Relaxed crystal structures

Mg5Zn2O7 (C2/m), relaxed in r2SCAN:
{"group": "C2/m", "cell": {"a": 9.442, "b": 4.215, "c": 6.669, "beta": 98.04}, "sites": [["Mg", "2a", 0, 0, 0], ["Mg", "4i", 0.142, 0, 0.4274], ["Mg", "4i", 0.7141, 0, 0.1415], ["Zn", "4i", 0.4277, 0, 0.2873], ["O", "2b", 0, 0.5, 0], ["O", "4i", 0.9286, 0, 0.287], ["O", "4i", 0.6471, 0, 0.4264], ["O", "4i", 0.2104, 0, 0.1396]]}

Mg3CdO4 (I4/mmm), relaxed in r2SCAN:
{"group": "I4/mmm", "cell": {"a": 4.378, "c": 8.698}, "sites": [["Cd", "2a", 0, 0, 0], ["Mg", "2b", 0, 0, 0.5], ["Mg", "4d", 0, 0.5, 0.25], ["O", "4c", 0, 0.5, 0], ["O", "4e", 0, 0, 0.2673]]}
